Relaxed crystal structures

Tl2ZnI4 (P21), relaxed in PBE:
{"group": "P2_1", "cell": {"a": 7.984, "b": 8.327, "c": 9.578, "beta": 107.66}, "sites": [["Tl", "2a", 0.233, 0, 0.0543], ["Tl", "2a", 0.2452, 0.98, 0.5603], ["Zn", "2a", 0.2224, 0.5536, 0.8018], ["I", "2a", 0.0377, 0.2851, 0.7515], ["I", "2a", 0.0223, 0.2821, 0.2671], ["I", "2a", 0.4104, 0.5934, 0.0776], ["I", "2a", 0.4198, 0.5849, 0.6257]]}

K2ZnBr4 (P21), relaxed in PBE:
{"group": "P2_1", "cell": {"a": 7.485, "b": 7.738, "c": 9.154, "beta": 107.86}, "sites": [["K", "2a", 0.2148, 0.0059, 0.0501], ["K", "2a", 0.2621, 1, 0.5657], ["Zn", "2a", 0.229, 0.5453, 0.8012], ["Br", "2a", 0.0408, 0.2821, 0.75], ["Br", "2a", 0.0118, 0.2728, 0.2651], ["Br", "2a", 0.4057, 0.58, 0.0703], ["Br", "2a", 0.4262, 0.5759, 0.635]]}

K2ZnCl4 (P21), relaxed in PBE:
{"group": "P2_1", "cell": {"a": 7.147, "b": 7.33, "c": 8.729, "beta": 108.07}, "sites": [["K", "2a", 0.2079, 0.01, 0.0478], ["K", "2a", 0.2701, 1.008, 0.5678], ["Zn", "2a", 0.2343, 0.5445, 0.8004], ["Cl", "2a", 0.0443, 0.2866, 0.7498], ["Cl", "2a", 0.001, 0.2716, 0.2649], ["Cl", "2a", 0.4077, 0.5781, 0.0665], ["Cl", "2a", 0.4311, 0.5732, 0.6398]]}

SrZnCl4 (I41/a), relaxed in PBE:
{"group": "I4_1/a", "origin": 2, "cell": {"a": 6.562, "c": 14.636}, "sites": [["Zn", "4a", 0, 0.25, 0.125], ["Sr", "4b", 0, 0.25, 0.625], ["Cl", "16f", 0.1555, -0.0102, 0.2053]]}

Cs3ZnCl5 (I4/mcm), relaxed in PBE:
{"group": "I4/mcm", "cell": {"a": 9.469, "c": 14.735}, "sites": [["Cs", "4a", 0, 0, 0.25], ["Cs", "8h", 0.6679, 0.1679, 0], ["Zn", "4b", 0, 0.5, 0.25], ["Cl", "4c", 0, 0, 0], ["Cl", "16l", 0.1369, 0.6369, 0.1572]]}

CsLiZnCl4 (I-4), relaxed in PBE:
{"group": "I-4", "cell": {"a": 7.168, "c": 9.129}, "sites": [["Zn", "2a", 0, 0, 0], ["Cs", "2b", 0, 0, 0.5], ["Li", "2c", 0, 0.5, 0.25], ["Cl", "8g", 0.1359, 0.2244, 0.1445]]}

ZnBeCl4 (I-4), relaxed in PBE:
{"group": "I-4", "cell": {"a": 5.682, "c": 9.448}, "sites": [["Zn", "2a", 0, 0, 0], ["Be", "2c", 0, 0.5, 0.25], ["Cl", "8g", 0.2006, 0.2772, 0.131]]}

ZnBe2Cl6 (I-42d), relaxed in PBE:
{"group": "I-42d", "cell": {"a": 5.579, "c": 28.202}, "sites": [["Zn", "4a", 0, 0, 0], ["Be", "8c", 0, 0, 0.3365], ["Cl", "16e", 0.2711, 0.2001, 0.0466], ["Cl", "8d", 0.6903, 0.25, 0.125]]}

ZnBe2Cl6 (P-4n2), relaxed in PBE:
{"group": "P-4n2", "cell": {"a": 5.555, "c": 14.774}, "sites": [["Zn", "2a", 0, 0, 0], ["Be", "4h", 0, 0.5, 0.1609], ["Cl", "8i", 0.2107, 0.2801, 0.0842], ["Cl", "4g", 0.1988, 0.6988, 0.25]]}

BeCl2 (Fdd2), no spin, relaxed in PBE:
{"group": "Fdd2", "cell": {"a": 10.626, "b": 21.817, "c": 7.95}, "sites": [["Be", "8a", 0, 0, 0], ["Be", "16b", 0.1476, 0.1342, 0.0134], ["Cl", "16b", 0.0585, 0.0692, 0.1545], ["Cl", "16b", 0.1456, -0.0313, -0.1427], ["Cl", "16b", 0.0884, 0.1305, -0.2322]]}

ZnBe2Cl6 (Fdd2), relaxed in PBE:
{"group": "Fdd2", "cell": {"a": 10.826, "b": 23.023, "c": 7.862}, "sites": [["Zn", "8a", 0, 0, 0], ["Be", "16b", 0.1271, 0.1369, 0.0145], ["Cl", "16b", 0.0444, 0.0785, 0.1712], ["Cl", "16b", 0.1641, -0.0306, -0.1621], ["Cl", "16b", 0.0663, 0.1258, -0.2324]]}
